Relaxed surfaces of BNSi18C16 (Pm)

Miller indices refer to the conventional cell with roughly a = 5.3 Å, b = 3.1 Å, c = 22.7 Å, beta = 90.0°. A slab's termination, or an adsorbate's site, needn't be the most stable one. Unless it was free, the lattice is the bulk crystal's, which may come from another functional.

A (001) slab (1 B, 16 C, 1 N and 18 Si atoms), relaxed in r2SCAN with the first 20 atoms held:
36
Lattice="3.0899 0 0 0 5.3392 0 0 0 34.5062" pbc="T T F"
C 1.545 0.917 11.908
C 0 3.578 11.944
Si 0 0.025 12.547
Si 1.545 2.693 12.561
C 0 0.028 14.435
C 1.545 2.691 14.446
Si 0 1.805 15.072
Si 1.545 4.476 15.064
C 0 1.805 16.958
C 1.545 4.477 16.951
Si 1.545 0.917 17.584
Si 0 3.588 17.579
C 1.545 0.918 19.472
C 0 3.589 19.465
Si 0 0.028 20.099
Si 1.545 2.701 20.093
C 0 0.028 21.989
C 1.545 2.703 21.977
Si 0 1.814 22.602
Si 1.545 4.478 22.619
N 1.545 2.58 7.053
B 0 5.266 7.078
Si 0 1.808 7.512
Si 1.545 4.264 7.47
C 0 1.805 9.417
C 1.545 4.47 9.423
Si 1.545 0.918 10.023
Si 0 3.579 10.046
C 0 1.804 24.488
C 1.545 4.485 24.517
Si 1.545 0.93 25.142
Si 0 3.585 25.112
C 1.545 0.886 27.061
C 0 3.588 27.065
Si 1.545 2.659 27.275
Si 0 0.023 27.862
